Relaxed structures: F-43m CdTe(110) on Pnma Sb2S3(100)

3 cells of CdTe(110) on 2 of Sb2S3(100), with [1-1-2] along [010]; the film is strained by −0.8% and −4.0% in the plane and +2.6% along its normal. The learned potential PET-MAD placed the film on the substrate, for up to three pairs of terminations. DFT then relaxed up to 6 Å on each side of the interface, with the rest of the substrate held and the rest of the film rigid, and the same atoms of each slab alone.

The interface (30 Cd, 48 S, 32 Sb and 30 Te atoms), relaxed in r2SCAN+rVV10:
140
Lattice="7.6777 0 0 0 11.2201 0 0 0 60.48" pbc="T T F"
S 0.951 2.081 7.224
S 4.79 2.081 7.224
Sb 2.872 0.428 7.914
Sb 6.71 0.428 7.914
S 2.871 4.945 7.965
S 6.71 4.945 7.965
S 0.956 9.772 9.041
S 4.794 9.772 9.041
Sb 0.952 3.829 9.152
Sb 4.791 3.829 9.152
Sb 2.875 7.598 9.902
Sb 6.714 7.598 9.902
S 2.875 1.307 10.184
S 6.713 1.307 10.184
S 0.954 6.249 10.936
S 4.793 6.249 10.936
Sb 0.949 10.801 11.277
Sb 4.788 10.801 11.277
S 2.873 9.023 11.952
S 6.712 9.023 11.952
S 0.96 3.47 12.955
S 4.799 3.47 12.955
Sb 2.879 5.224 13.607
Sb 6.718 5.224 13.607
S 2.879 0.681 13.879
S 6.718 0.681 13.879
S 0.96 6.979 14.727
S 4.799 6.979 14.727
Sb 0.96 1.948 14.972
Sb 4.799 1.948 14.972
Sb 2.879 9.272 15.628
Sb 6.718 9.272 15.628
S 2.879 4.241 15.873
S 6.718 4.241 15.873
S 0.96 10.539 16.721
S 4.799 10.539 16.721
Sb 0.96 5.997 16.993
Sb 4.799 5.997 16.993
S 2.879 7.751 17.645
S 6.718 7.751 17.645
S 0.96 2.14 18.676
S 4.799 2.14 18.676
Sb 2.879 0.387 19.328
Sb 6.718 0.387 19.328
S 2.879 4.929 19.6
S 6.718 4.929 19.6
S 0.96 9.851 20.449
S 4.799 9.851 20.449
Sb 0.96 3.662 20.694
Sb 4.799 3.662 20.694
Sb 2.879 7.558 21.349
Sb 6.718 7.558 21.349
S 2.879 1.369 21.594
S 6.718 1.369 21.594
S 0.96 6.291 22.443
S 4.799 6.291 22.443
Sb 0.96 10.834 22.715
Sb 4.799 10.834 22.715
S 2.879 9.08 23.367
S 6.718 9.08 23.367
S 0.882 3.472 24.396
S 4.856 3.471 24.373
Sb 6.696 5.223 25.059
Sb 2.84 5.319 25.099
S 2.88 0.778 25.322
S 6.719 0.635 25.356
S 4.747 6.934 26.212
S 1.012 6.981 26.182
Sb 0.999 2.022 26.426
Sb 4.731 2.126 26.449
Sb 6.717 9.758 26.934
Sb 2.917 9.386 27.053
S 2.889 4.085 27.243
S 6.684 4.265 27.343
S 0.988 10.624 28.197
S 4.807 10.62 28.284
Sb 4.842 5.986 28.47
Sb 1.034 6.164 28.53
S 2.891 7.893 29.067
S 6.705 7.596 29.167
Te 4.502 2.715 31.405
Te 7.261 10.334 31.55
Te 1.91 6.217 31.8
Cd 7.145 7.598 31.936
Cd 4.78 0.069 32.174
Cd 2.102 3.552 32.428
Cd 5.475 3.551 33.941
Te 5.734 6.368 34.045
Cd 3.095 7.278 34.102
Te 3.172 10.093 34.093
Cd 0.491 10.92 34.074
Te 0.408 2.509 34.273
Te 4.417 2.621 36.459
Cd 1.783 3.555 36.461
Te 1.858 6.361 36.459
Cd 6.901 7.295 36.461
Te 6.976 10.101 36.459
Cd 4.342 11.035 36.461
Te 0.578 2.621 38.828
Cd 5.622 3.555 38.83
Te 5.697 6.361 38.828
Cd 3.063 7.295 38.83
Te 3.137 10.101 38.828
Cd 0.503 11.035 38.83
Te 4.417 2.621 41.197
Cd 1.783 3.555 41.199
Te 1.858 6.361 41.197
Cd 6.901 7.295 41.199
Te 6.976 10.101 41.197
Cd 4.342 11.035 41.199
Te 0.578 2.621 43.566
Cd 5.622 3.555 43.567
Te 5.697 6.361 43.566
Cd 3.063 7.295 43.567
Te 3.137 10.101 43.566
Cd 0.503 11.035 43.567
Te 4.417 2.621 45.935
Cd 1.783 3.555 45.936
Te 1.858 6.361 45.935
Cd 6.901 7.295 45.936
Te 6.976 10.101 45.935
Cd 4.342 11.035 45.936
Te 0.578 2.621 48.303
Cd 5.622 3.555 48.305
Te 5.697 6.361 48.303
Cd 3.063 7.295 48.305
Te 3.137 10.101 48.303
Cd 0.503 11.035 48.305
Te 4.372 2.578 50.606
Te 1.813 6.318 50.606
Te 6.931 10.058 50.606
Cd 1.723 3.494 50.762
Cd 6.842 7.234 50.762
Cd 4.282 10.974 50.762
Cd 0.887 0.109 52.428
Cd 6.006 3.849 52.428
Cd 3.447 7.589 52.428
Te 0.715 2.734 53.266
Te 5.834 6.474 53.266
Te 3.274 10.214 53.266

The strained slab of F-43m CdTe(110) alone (30 Cd and 30 Te atoms), relaxed in r2SCAN+rVV10:
60
Lattice="7.6777 0 0 0 11.2201 0 0 0 35.84" pbc="T T F"
Te 4.537 2.742 7.038
Te 1.979 6.481 7.037
Te 7.1 10.223 7.036
Cd 4.712 0.117 7.864
Cd 2.148 3.855 7.866
Cd 7.268 7.597 7.864
Cd 5.549 3.509 9.535
Cd 2.991 7.248 9.536
Cd 0.433 10.988 9.537
Te 0.52 2.591 9.696
Te 5.642 6.332 9.695
Te 3.084 10.072 9.694
Te 4.404 2.645 11.997
Cd 1.77 3.579 11.998
Te 1.845 6.385 11.997
Cd 6.889 7.319 11.998
Te 6.963 10.125 11.997
Cd 4.329 11.059 11.998
Te 0.565 2.645 14.366
Cd 5.609 3.579 14.367
Te 5.684 6.385 14.366
Cd 3.05 7.319 14.367
Te 3.125 10.125 14.366
Cd 0.491 11.059 14.367
Te 4.404 2.645 16.735
Cd 1.77 3.579 16.736
Te 1.845 6.385 16.735
Cd 6.889 7.319 16.736
Te 6.963 10.125 16.735
Cd 4.329 11.059 16.736
Te 0.565 2.645 19.103
Cd 5.609 3.579 19.105
Te 5.684 6.385 19.103
Cd 3.05 7.319 19.105
Te 3.125 10.125 19.103
Cd 0.491 11.059 19.105
Te 4.404 2.645 21.472
Cd 1.77 3.579 21.474
Te 1.845 6.385 21.472
Cd 6.889 7.319 21.474
Te 6.963 10.125 21.472
Cd 4.329 11.059 21.474
Te 0.565 2.645 23.841
Cd 5.609 3.579 23.842
Te 5.684 6.385 23.841
Cd 3.05 7.319 23.842
Te 3.125 10.125 23.841
Cd 0.491 11.059 23.842
Te 4.36 2.602 26.143
Te 1.8 6.342 26.143
Te 6.919 10.082 26.143
Cd 1.71 3.518 26.299
Cd 6.829 7.258 26.299
Cd 4.27 10.998 26.299
Cd 0.875 0.133 27.966
Cd 5.993 3.873 27.966
Cd 3.434 7.613 27.966
Te 0.702 2.758 28.804
Te 5.821 6.498 28.804
Te 3.262 10.238 28.804
